Relaxed surfaces of PdIn7Y8O24 (P-1)

Miller indices refer to the conventional cell with roughly a = 11.5 Å, b = 11.3 Å, c = 10.9 Å, alpha = 61.7°, beta = 90.0°, gamma = 59.5°. A slab's termination, or an adsorbate's site, needn't be the most stable one. Unless it was free, the lattice is the bulk crystal's, which may come from another functional.

A (11-1) slab (28 In, 96 O, 4 Pd and 32 Y atoms), relaxed in r2SCAN with the first 64 atoms held:
160
Lattice="11.2982 0 0 -0.7166 15.8851 0 0 0 26.2655" pbc="T T F"
O 5.516 6.215 10.951
O 5.158 14.158 10.951
Y 3 6.018 11.402
Y 2.642 13.961 11.402
O 10.388 6.139 11.538
O 10.03 14.081 11.538
Y 3.098 1.82 11.584
Y 2.739 9.762 11.584
In 0.157 0.206 11.671
Pd 5.806 0.206 11.671
In -0.022 4.177 11.671
In 5.627 4.177 11.671
In -0.201 8.149 11.671
Pd 5.448 8.149 11.671
In -0.38 12.12 11.671
In 5.269 12.12 11.671
O 0.867 2.216 11.803
Y 8.157 6.535 11.757
O 0.508 10.158 11.803
Y 7.798 14.478 11.757
Y 8.254 2.336 11.939
Y 7.896 10.279 11.939
O 5.738 2.139 12.39
O 5.38 10.082 12.39
O 7.631 4.488 12.495
O 7.272 12.43 12.495
O 9.608 0.686 12.629
O 9.25 8.629 12.629
O 3.732 7.717 12.678
O 3.373 15.659 12.678
O 1.611 5.077 12.885
O 1.252 13.02 12.885
O 6.777 7.324 13.381
O 6.419 15.266 13.381
O 4.698 4.687 13.523
O 4.34 12.63 13.523
O 10.358 3.784 13.551
O 10 11.727 13.551
O 0.702 7.932 13.694
O 0.344 15.874 13.694
O 2.914 2.276 13.799
O 2.556 10.218 13.799
Y 0.398 2.13 14.284
Y 0.04 10.073 14.284
O 7.82 2.275 14.358
Y 0.134 5.925 14.445
O 7.461 10.217 14.358
Y -0.225 13.868 14.445
In 3.061 0.309 14.536
In 8.71 0.309 14.536
In 2.881 4.28 14.536
In 8.531 4.28 14.536
In 2.702 8.252 14.536
In 8.351 8.251 14.536
In 2.523 12.223 14.536
In 8.172 12.223 14.536
Y 5.629 2.635 14.627
Y 5.271 10.578 14.627
O 9.242 6.286 14.714
O 8.883 14.228 14.714
Y 5.364 6.43 14.789
Y 5.006 14.373 14.789
O 2.849 6.285 15.273
O 2.491 14.227 15.273
O 1.039 7.144 7.688
O 0.681 15.087 7.688
O 4.827 3.864 7.882
O 4.469 11.807 7.882
O 10.353 4.297 7.996
O 6.162 7.794 7.99
O 9.995 12.24 7.996
O 5.804 15.737 7.99
O 8.122 2.165 8.069
O 7.764 10.107 8.069
Y 5.901 2.044 8.53
Y 5.543 9.986 8.531
O 2.08 2.165 8.64
O 1.722 10.107 8.641
In 2.831 0.102 8.75
In 8.445 0.23 8.791
In 2.975 4.044 8.842
Y 5.655 5.85 8.768
In 2.472 8.044 8.751
In 8.086 8.172 8.791
In 2.617 11.987 8.842
Y 5.297 13.793 8.768
Y -0.034 2.524 8.946
In 8.544 4.012 8.948
Y -0.262 6.189 8.948
Y -0.393 10.466 8.946
In 8.186 11.955 8.948
Y -0.62 14.132 8.948
O 3.482 6.125 9.093
O 3.124 14.067 9.094
O 8.166 6.071 9.349
O 7.807 14.013 9.349
O 10.476 0.419 9.438
O 10.118 8.361 9.44
O 1.074 4.579 9.843
O 0.716 12.522 9.843
O 4.426 1.055 9.854
O 6.689 3.637 9.917
O 4.068 8.997 9.855
O 6.331 11.579 9.918
O 9.735 3.18 10.544
O 9.377 11.123 10.544
O 7.563 0.58 10.739
O 1.635 7.713 10.726
O 7.205 8.522 10.74
O 1.276 15.656 10.725
O 3.668 3.853 10.895
O 3.31 11.795 10.895
O 5.036 0.64 15.331
O 4.678 8.583 15.331
O 1.046 3.899 15.471
O 6.694 4.72 15.468
O 0.688 11.842 15.471
O 6.336 12.663 15.468
O 10.231 1.293 15.685
O 9.873 9.236 15.685
O 1.96 0.889 16.279
O 4.192 3.474 16.285
O 1.601 8.832 16.279
O 3.833 11.416 16.285
O 7.331 7.909 16.438
O 6.972 15.851 16.438
O 9.475 4.06 16.745
O 9.117 12.003 16.744
O 0.072 6.393 16.776
O -0.287 14.336 16.776
O 4.84 6.323 17.147
O 4.481 14.266 17.148
Y 8.703 6.276 17.233
Y 8.345 14.219 17.233
Pd 0.23 0.465 17.286
Y 8.83 1.946 17.335
Pd -0.129 8.407 17.285
Y 8.472 9.889 17.335
In 5.743 0.465 17.374
In 0.188 4.286 17.368
In 5.9 4.416 17.436
Y 2.645 6.649 17.441
In 5.385 8.408 17.374
In -0.171 12.229 17.368
In 5.542 12.358 17.436
Y 2.287 14.592 17.441
O 6.651 2.357 17.531
O 6.293 10.3 17.531
Y 2.726 2.455 17.647
Y 2.367 10.398 17.646
O 0.427 2.3 18.06
O 0.067 10.243 18.059
O 9.824 0.178 18.248
O 2.086 4.654 18.179
O 9.466 8.12 18.247
O 1.727 12.597 18.179
O 3.863 0.682 18.295
O 3.505 8.625 18.294
O 7.349 5.343 18.474
O 6.991 13.286 18.474

A (11-1) slab (28 In, 96 O, 4 Pd and 32 Y atoms), relaxed in r2SCAN with the first 64 atoms held:
160
Lattice="11.2982 0 0 -0.7166 15.8851 0 0 0 26.7613" pbc="T T F"
Y 0.398 2.13 11.477
Y 0.04 10.073 11.477
O 7.82 2.275 11.551
Y 0.134 5.925 11.638
O 7.461 10.217 11.551
Y -0.225 13.868 11.638
In 3.061 0.309 11.729
In 8.71 0.309 11.729
In 2.881 4.28 11.729
In 8.531 4.28 11.729
In 2.702 8.252 11.729
In 8.351 8.251 11.729
In 2.523 12.223 11.729
In 8.172 12.223 11.729
Y 5.629 2.635 11.821
Y 5.271 10.578 11.821
O 9.242 6.286 11.908
O 8.883 14.228 11.908
Y 5.364 6.43 11.982
Y 5.006 14.373 11.982
O 2.849 6.285 12.467
O 2.491 14.227 12.467
O 5.061 0.629 12.571
O 4.702 8.571 12.571
O 1.064 3.873 12.743
O 6.703 4.776 12.715
O 0.706 11.816 12.743
O 6.344 12.719 12.715
O 10.284 1.237 12.885
O 9.926 9.179 12.885
O 4.152 3.483 13.381
O 3.794 11.426 13.381
O 2.031 0.844 13.587
O 7.453 7.874 13.637
O 1.673 8.786 13.587
O 7.095 15.817 13.637
O 9.43 4.073 13.771
O 9.072 12.015 13.771
O 0.025 6.421 13.875
O -0.334 14.364 13.875
Y 8.807 6.224 14.326
Y 8.448 14.167 14.326
Y 8.904 2.025 14.508
O 4.896 6.345 14.462
Y 8.546 9.968 14.508
O 4.538 14.287 14.462
Pd 0.315 0.412 14.595
In 5.964 0.412 14.595
In 0.136 4.383 14.595
In 5.785 4.383 14.595
Pd -0.044 8.355 14.595
In 5.606 8.355 14.595
In -0.223 12.326 14.595
In 5.426 12.326 14.595
O 6.673 2.422 14.727
Y 2.665 6.741 14.682
O 6.315 10.364 14.727
Y 2.307 14.684 14.681
Y 2.763 2.542 14.863
Y 2.404 10.485 14.863
O 0.247 2.345 15.314
O -0.112 10.288 15.314
O 2.139 4.694 15.419
O 1.781 12.636 15.419
O 9.299 11.146 7.79
O 1.742 7.838 7.913
O 7.097 8.467 7.938
O 1.308 15.85 7.891
O 7.474 0.434 7.953
O 3.578 3.875 8.071
O 3.161 11.852 8.092
O 5.308 6.273 8.187
O 4.788 14.201 8.15
Y 3.037 6.184 8.532
Y 2.545 14.076 8.524
O 10.306 6.075 8.598
Pd 5.632 0.212 8.802
Y 3.004 1.861 8.768
In 5.483 4.273 8.821
Pd 5.325 8.21 8.837
Y 2.691 9.829 8.82
In 10.725 12.081 8.841
O 9.876 14.128 8.778
In 0.22 0.106 8.892
O 0.722 2.354 8.9
In -0.003 4.295 8.927
Y 7.965 6.68 8.852
In -0.087 8.074 8.88
In 5.075 12.223 8.866
Y 7.661 14.52 8.924
Y 7.888 10.219 8.985
O 7.599 4.33 9.056
O 0.496 10.165 9.148
Y 7.948 2.099 9.206
O 5.674 2.169 9.541
O 5.225 10.158 9.501
O 7.107 12.418 9.46
O 9.28 8.513 9.713
O 9.664 0.783 9.786
O 3.212 15.741 9.847
O 3.659 7.745 9.917
O 1.615 5.159 10.004
O 1.142 13.071 9.958
O 10.346 3.842 10.744
O 6.932 7.079 10.681
O 6.528 15.189 10.667
O 4.738 4.614 10.785
O 10.005 11.79 10.826
O 4.333 12.631 10.803
O 1.029 0.02 10.907
O 0.677 7.908 10.918
O 2.759 2.284 10.96
O 2.519 10.23 11.019
O 9.882 0.058 15.499
O 4.072 0.768 15.493
O 9.488 8.046 15.506
O 3.752 8.794 15.533
O 7.32 5.341 15.733
O 6.937 13.342 15.722
O 0.721 15.587 16.092
O 10.249 5.169 16.166
O 9.915 13.06 16.201
O 4.628 3.68 16.297
O 4.3 11.977 16.445
O 1.36 7.419 16.504
O 6.979 0.143 16.739
O 6.587 8.31 16.731
O 8.845 2.423 16.835
O 8.649 10.522 16.947
O 1.947 10.329 17.186
Y 5.345 14.01 17.249
O 2.297 2.396 17.257
Y 6.166 2.372 17.259
Y 5.62 10.353 17.323
In 8.148 12.543 17.315
In 2.991 4.51 17.384
In 8.647 4.494 17.449
In 8.614 8.432 17.443
In 2.395 12.41 17.442
In 8.986 0.375 17.469
In 3.388 0.626 17.518
Y 6.143 6.178 17.456
In 2.989 8.357 17.521
Y -0.215 10.541 17.519
O 3.11 14.413 17.455
Y 0.113 2.706 17.633
O 3.929 6.36 17.6
Y -0.505 14.466 17.671
Y -0.235 6.435 17.791
O 8.449 6.52 18.128
O 6.31 12.285 18.239
O 8.638 14.348 18.226
O 10.93 0.717 18.261
O 6.757 4.203 18.255
O 1.134 4.794 18.266
O 10.534 8.626 18.309
O 0.506 12.597 18.318
O 4.946 1.294 18.555
O 4.368 9.347 18.586
O 10.321 4.283 18.832

A (101) slab (28 In, 96 O, 4 Pd and 32 Y atoms), relaxed in r2SCAN with the first 62 atoms held:
160
Lattice="11.3544 0 0 0.81 15.8591 0 0 0 26.301" pbc="T T F"
Y 8.609 5.768 11.448
Y 9.014 13.697 11.448
Y 8.515 1.591 11.613
Y 8.92 9.52 11.613
Pd 0 0 11.722
In 5.677 0 11.722
In 0.203 3.965 11.722
In 5.88 3.965 11.722
O 1.03 5.992 11.668
Pd 0.405 7.93 11.722
In 6.082 7.93 11.722
In 0.607 11.894 11.722
In 6.285 11.894 11.722
O 1.435 13.921 11.668
O 10.729 1.938 11.776
Y 3.244 6.339 11.831
O 11.135 9.867 11.776
Y 3.649 14.268 11.831
Y 3.151 2.162 11.997
Y 3.555 10.091 11.997
O 5.654 1.992 12.49
O 3.838 4.299 12.539
O 6.058 9.922 12.49
O 4.243 12.228 12.539
O 1.718 0.53 12.736
O 7.953 7.523 12.668
O 2.123 8.459 12.736
O 8.358 15.452 12.668
O 9.943 4.816 12.939
O 10.348 12.745 12.939
O 4.769 7.15 13.362
O 5.174 15.079 13.362
O 1.171 3.535 13.541
O 1.577 11.465 13.541
O 6.794 4.488 13.605
O 7.199 12.418 13.605
O 8.702 2.063 13.798
O 10.851 7.682 13.84
O 9.107 9.993 13.797
O 11.256 15.612 13.84
Y 11.169 1.865 14.259
Y 11.574 9.794 14.259
O 3.619 2.037 14.459
Y 11.459 5.678 14.465
O 4.024 9.967 14.459
Y 11.864 13.608 14.465
In 2.764 0.086 14.578
In 8.441 0.086 14.578
In 2.967 4.051 14.578
In 8.644 4.051 14.578
In 3.169 8.016 14.578
In 8.846 8.016 14.578
In 3.372 11.98 14.578
In 9.049 11.98 14.578
Y 5.828 2.423 14.691
O 2.314 6.064 14.697
Y 6.233 10.353 14.691
O 2.719 13.994 14.697
Y 6.119 6.237 14.897
Y 6.524 14.167 14.897
O 6.437 0.42 15.316
O 6.842 8.349 15.316
O 10.391 6.898 7.705
O 10.796 14.828 7.705
O 6.704 3.643 7.945
O 7.109 11.573 7.945
O 3.413 1.995 8.085
O 1.063 4.104 8.101
O 5.379 7.57 8.101
O 3.818 9.925 8.085
O 1.468 12.034 8.101
O 5.784 15.5 8.101
Y 5.587 1.854 8.588
Y 5.992 9.784 8.588
In 3.032 0.043 8.819
O 9.389 1.93 8.818
In 9.01 7.82 8.809
In 3.437 7.973 8.819
O 9.794 9.86 8.818
In 9.415 15.75 8.809
In 8.534 3.837 8.92
Y 5.834 5.596 8.867
In 8.939 11.766 8.92
Y 6.239 13.526 8.867
Y 0.177 2.295 9.046
In 2.922 3.823 8.968
Y 0.375 6.045 9.005
Y 0.582 10.224 9.046
In 3.327 11.752 8.968
Y 0.78 13.974 9.004
O 0.988 0.219 9.23
O 8.032 5.911 9.176
O 1.393 8.149 9.23
O 8.437 13.84 9.176
O 3.33 5.857 9.447
O 3.735 13.786 9.447
O 4.803 3.441 9.948
O 5.208 11.37 9.948
O 7.011 0.797 10.004
O 10.405 4.409 9.963
O 7.417 8.726 10.004
O 10.81 12.338 9.963
O 1.733 3.008 10.578
O 2.138 10.938 10.578
O 10.053 7.448 10.728
O 10.457 15.378 10.728
O 3.781 0.388 10.806
O 4.186 8.318 10.806
O 7.859 3.61 10.975
O 6.033 5.951 11.026
O 8.264 11.539 10.975
O 6.438 13.881 11.026
O 8.664 6.04 15.291
O 9.069 13.97 15.291
O 10.531 3.643 15.471
O 10.936 11.572 15.471
O 4.754 4.533 15.594
O 5.159 12.462 15.594
O 1.253 1.072 15.73
O 1.658 9.002 15.73
O 7.349 3.287 16.273
O 7.754 11.216 16.273
O 9.468 0.544 16.421
O 4.345 7.569 16.371
O 9.873 8.473 16.421
O 4.75 15.498 16.37
O 2.024 3.805 16.822
O 2.429 11.735 16.821
O 11.454 6.116 16.867
O 11.858 14.045 16.867
O 6.682 6.107 17.191
O 7.087 14.037 17.191
In 0.059 0.241 17.318
Y 2.867 1.71 17.271
O 5.031 2.066 17.342
Y 3.006 5.94 17.318
In 0.464 8.17 17.318
Y 3.272 9.64 17.271
O 5.436 9.996 17.343
Y 3.411 13.87 17.318
Pd 5.725 0.145 17.363
In 11.307 4 17.414
Pd 6.13 8.075 17.363
In 11.712 11.929 17.414
In 5.731 4.134 17.48
Y 8.846 6.427 17.453
In 6.136 12.063 17.48
Y 9.251 14.357 17.453
Y 8.7 2.217 17.699
Y 9.105 10.146 17.699
O 10.902 2.074 18.187
O 9.355 4.428 18.16
O 2.319 7.88 18.212
O 11.307 10.003 18.187
O 9.761 12.358 18.16
O 2.724 15.81 18.212
O 7.464 0.466 18.317
O 7.87 8.396 18.317
O 4.255 4.901 18.585
O 4.66 12.831 18.585

A (121) slab (28 In, 96 O, 4 Pd and 32 Y atoms), relaxed in r2SCAN with the first 66 atoms held:
160
Lattice="11.4324 0 0 -0.4564 15.8732 0 0 0 26.2401" pbc="T T F"
O 5.018 4.761 10.909
O 4.79 12.697 10.909
O 3.163 2.437 10.959
O 2.934 10.373 10.959
Y 5.607 2.607 11.501
Y 5.379 10.544 11.501
O 9.524 2.451 11.572
Y 5.649 6.786 11.625
O 9.295 10.387 11.572
Y 5.421 14.723 11.625
In 3.08 0.441 11.71
In 8.796 0.441 11.71
In 2.966 4.409 11.71
In 8.682 4.409 11.71
In 2.852 8.378 11.71
In 8.568 8.378 11.71
In 2.738 12.346 11.71
In 8.454 12.346 11.71
Y 0.283 2.032 11.794
O 7.841 6.368 11.848
Y 0.055 9.969 11.794
O 7.613 14.304 11.848
Y 0.325 6.211 11.918
Y 0.097 14.148 11.919
O 0.914 4.058 12.51
O 2.77 6.382 12.461
O 0.685 11.995 12.51
O 2.541 14.319 12.461
O 10.468 7.894 12.629
O 10.24 15.831 12.63
O 4.88 0.883 12.828
O 4.652 8.819 12.828
O 7.034 3.531 12.922
O 6.806 11.468 12.922
O 1.797 1.187 13.318
O 1.569 9.124 13.318
O 3.971 3.831 13.504
O 3.742 11.768 13.504
O 9.593 4.778 13.605
O 9.365 12.715 13.605
O 7.996 0.649 13.708
O 7.768 8.586 13.707
O 5.765 6.33 13.822
O 5.536 14.267 13.822
Y 8.232 6.452 14.333
Y 8.004 14.388 14.333
Y 8.545 2.636 14.434
O 0.747 6.265 14.439
Y 8.316 10.572 14.434
O 0.519 14.202 14.44
In 0.148 0.294 14.544
Pd 5.864 0.294 14.544
In 0.034 4.262 14.544
In 5.75 4.262 14.544
In -0.08 8.231 14.544
Pd 5.636 8.231 14.544
In -0.194 12.199 14.544
In 5.522 12.199 14.544
O 10.753 2.259 14.648
O 10.525 10.196 14.648
Y 2.956 5.889 14.653
Y 2.727 13.826 14.653
Y 3.268 2.073 14.754
Y 3.04 10.01 14.754
O 5.736 2.194 15.265
O 5.508 10.131 15.265
O 7.616 1.407 7.789
O 7.388 9.343 7.79
O 9.652 4.35 8.009
O 3.762 4.841 8.014
O 9.424 12.287 8.009
O 3.534 12.778 8.014
O 2.246 0.851 8.116
O 2.018 8.788 8.116
O 0.4 6.564 8.183
O 0.172 14.501 8.183
Y 2.624 6.646 8.69
Y 2.396 14.583 8.689
Pd 0.376 0.529 8.833
In 6.101 0.603 8.841
Y 2.894 2.826 8.835
O 6.574 6.481 8.797
Pd 0.148 8.466 8.833
In 5.873 8.539 8.841
Y 2.666 10.762 8.835
O 6.346 14.418 8.797
In 5.665 4.578 8.885
In 5.437 12.515 8.885
Y 8.957 2.415 8.961
In -0.001 4.623 8.978
Y 8.738 6.14 8.988
Y 8.729 10.351 8.961
In -0.23 12.56 8.978
Y 8.51 14.077 8.988
O 5.094 2.495 9.072
O 4.866 10.432 9.072
O 9.809 0.252 9.545
O 0.362 2.533 9.452
O 9.58 8.189 9.546
O 0.133 10.469 9.452
O 7.603 4.021 9.84
O 7.375 11.957 9.84
O 1.837 4.951 9.961
O 4.161 7.626 10.028
O 1.609 12.887 9.96
O 3.933 15.562 10.027
O 10.227 5.387 10.577
O 9.999 13.324 10.577
O 1.282 0.023 10.712
O 1.054 7.96 10.711
O 6.917 0.882 10.816
O 6.689 8.819 10.816
O 3.572 7.862 15.319
O 3.344 15.799 15.319
O 1.879 3.789 15.464
O 7.57 4.642 15.513
O 1.651 11.725 15.464
O 7.342 12.579 15.513
O 9.8 7.236 15.678
O 9.572 15.173 15.678
O 4.433 4.986 16.216
O 6.74 7.627 16.167
O 4.204 12.923 16.216
O 6.512 15.564 16.167
O 1.251 0.651 16.393
O 1.022 8.588 16.393
O 8.478 2.137 16.832
O 10.487 4.447 16.836
O 8.249 10.074 16.832
O 10.258 12.383 16.835
O 3.748 2.2 17.11
O 3.52 10.137 17.11
Y -0.071 6.551 17.228
Y -0.299 14.487 17.228
In 8.834 0.102 17.273
Y -0.041 2.27 17.303
In 8.605 8.039 17.273
Y -0.27 10.207 17.303
In 3.183 0.137 17.353
Y 5.937 1.879 17.4
In 2.753 4.085 17.409
In 8.434 4.258 17.42
In 2.954 8.074 17.353
Y 5.709 9.816 17.4
In 2.524 12.022 17.409
In 8.206 12.195 17.42
O 2.078 6.153 17.462
O 1.85 14.09 17.461
Y 5.883 6.043 17.563
Y 5.655 13.98 17.562
O 8.048 6.225 18.115
O 7.82 14.162 18.115
O 10.663 0.354 18.222
O 6.484 3.855 18.153
O 10.434 8.291 18.222
O 6.256 11.792 18.153
O 4.835 7.845 18.252
O 4.606 15.782 18.253
O 1.315 3.207 18.508
O 1.087 11.144 18.508

A (-111) slab (28 In, 96 O, 4 Pd and 32 Y atoms), relaxed in r2SCAN with the first 60 atoms held:
160
Lattice="11.473 0 0 0.5507 15.8918 0 0 0 26.1868" pbc="T T F"
Y 9.217 5.866 11.404
Y 9.493 13.812 11.404
Y 8.927 2.071 11.502
Y 9.203 10.017 11.502
O 6.678 1.648 11.653
In 0.293 3.713 11.656
In 6.029 3.713 11.656
O 5.38 5.778 11.657
In 0.43 7.686 11.656
Pd 6.167 7.686 11.656
O 6.953 9.594 11.654
In 0.568 11.659 11.655
In 6.304 11.659 11.655
O 5.656 13.723 11.658
In 0.706 15.632 11.656
Pd 6.442 15.632 11.656
Y 3.131 5.355 11.809
Y 3.406 13.301 11.809
Y 2.841 1.559 11.907
Y 3.116 9.505 11.907
O 0.379 1.709 12.45
O 2.469 7.358 12.489
O 0.655 9.655 12.451
O 2.744 15.303 12.489
O 4.186 3.225 12.614
O 9.927 4.128 12.645
O 4.462 11.171 12.614
O 10.202 12.074 12.645
O 7.882 6.742 12.896
O 8.157 14.688 12.896
O 1.583 4.494 13.291
O 1.858 12.44 13.291
O 4.947 0.127 13.418
O 5.223 8.073 13.418
O 10.98 7.154 13.507
O 11.255 15.1 13.507
O 6.918 3.902 13.646
O 7.194 11.848 13.646
O 8.705 1.62 13.681
O 8.981 9.565 13.681
Y 6.303 1.745 14.188
Y 6.579 9.691 14.188
Y 6.27 5.947 14.285
Y 6.545 13.893 14.285
O 2.431 1.606 14.44
O 2.706 9.551 14.44
In 3.238 3.583 14.476
In 8.975 3.583 14.476
O 4.046 5.56 14.512
In 3.376 7.556 14.476
In 9.113 7.556 14.476
In 3.514 11.529 14.476
In 9.25 11.529 14.476
O 4.321 13.506 14.512
In 3.651 15.502 14.476
In 9.388 15.502 14.476
Y 0.207 1.218 14.667
Y 0.482 9.164 14.667
Y 11.646 5.421 14.764
Y 11.922 13.367 14.764
O 7.277 4.759 7.76
O 7.552 12.705 7.76
O 10.795 0.135 7.876
O 11.07 8.081 7.876
O 2.637 1.794 8.051
O 1.069 4.139 8.069
O 5.318 7.642 8.072
O 2.912 9.74 8.051
O 1.344 12.085 8.07
O 5.593 15.588 8.072
Y 0.447 1.916 8.553
Y 0.722 9.862 8.553
O 8.076 1.78 8.846
In 3.019 3.713 8.83
In 8.756 3.866 8.776
Y 0.482 6.09 8.789
In 9.246 7.845 8.848
O 8.352 9.726 8.846
In 3.295 11.659 8.83
In 9.031 11.812 8.776
Y 0.757 14.035 8.79
In 9.521 15.791 8.848
In 3.423 7.89 8.893
In 3.699 15.836 8.893
Y 5.937 5.714 9.007
Y 6.212 13.66 9.008
O 9.749 5.783 9.063
O 10.024 13.729 9.063
Y 5.926 1.399 9.164
Y 6.201 9.344 9.163
O 3.217 5.81 9.391
O 3.493 13.755 9.391
O 5.08 3.527 9.521
O 5.356 11.472 9.521
O 1.231 0.224 9.843
O 1.507 8.17 9.843
O 10.448 2.941 9.931
O 10.723 10.886 9.931
O 7.301 7.245 9.981
O 7.577 15.191 9.981
O 4.25 0.753 10.521
O 4.526 8.699 10.521
O 2.162 3.33 10.731
O 7.872 4.132 10.724
O 2.437 11.276 10.731
O 8.148 12.078 10.724
O 9.656 0.08 10.887
O 0.308 5.703 10.935
O 9.931 8.026 10.887
O 0.583 13.649 10.935
O 10.953 3.234 15.241
O 9.201 5.558 15.208
O 11.228 11.18 15.241
O 9.476 13.504 15.208
O 7.196 7.914 15.369
O 7.471 15.86 15.368
O 1.599 7.006 15.495
O 1.874 14.952 15.495
O 4.784 2.571 15.577
O 5.059 10.517 15.576
O 10.086 0.414 16.132
O 10.362 8.36 16.133
O 7.864 3.03 16.23
O 8.139 10.976 16.23
O 2.028 3.955 16.276
O 2.303 11.901 16.276
O 6.406 5.457 16.7
O 4.301 7.729 16.686
O 6.68 13.403 16.7
O 4.576 15.675 16.686
Y 3.188 1.898 17.091
O 11.161 5.561 17.116
Y 3.463 9.843 17.091
O 11.437 13.506 17.115
O 1.02 1.457 17.216
In 5.951 3.433 17.168
Y 3.215 5.661 17.165
O 1.295 9.402 17.216
In 6.227 11.378 17.168
Y 3.49 13.607 17.165
In 0.145 3.411 17.277
Y 8.908 5.247 17.343
Pd 0.467 7.458 17.311
In 6.376 7.559 17.292
In 0.421 11.357 17.277
Y 9.184 13.193 17.343
Pd 0.743 15.404 17.311
In 6.651 15.505 17.292
Y 8.667 1.422 17.577
Y 8.942 9.368 17.577
O 6.424 1.567 18.032
O 4.071 3.745 18.024
O 6.699 9.513 18.032
O 4.346 11.69 18.024
O 8.322 7.193 18.078
O 8.597 15.139 18.077
O 9.791 3.242 18.221
O 10.066 11.188 18.221
O 1.895 6.719 18.381
O 2.171 14.665 18.381
